Relaxed surfaces of Te13Sb6 (R-3m)

Miller indices refer to the conventional cell with roughly a = 4.3 Å, c = 115.2 Å. A slab's termination, or an adsorbate's site, needn't be the most stable one. Unless it was free, the lattice is the bulk crystal's, which may come from another functional.

A (0001) slab (6 Sb and 13 Te atoms), relaxed in r2SCAN+rVV10 with the first 13 atoms held:
19
Lattice="4.2331 0 0 -2.1165 3.666 0 0 0 50.5294" pbc="T T F"
Sb 0 0 12.868
Te 0 2.444 14.592
Te 2.117 1.222 17.527
Sb 0 0 19.27
Te 0 2.444 21.251
Sb 2.117 1.222 23.306
Te 0 0 25.07
Te 0 2.444 27.474
Te 2.117 1.222 29.507
Te 0 0 31.409
Te 0 2.444 33.443
Te 2.117 1.222 35.847
Sb 0 0 37.611
Te 0 0 7.152
Sb 0 2.444 8.862
Te 2.117 1.222 10.863
Te 0 2.444 39.662
Sb 2.117 1.222 41.648
Te 0 0 43.376
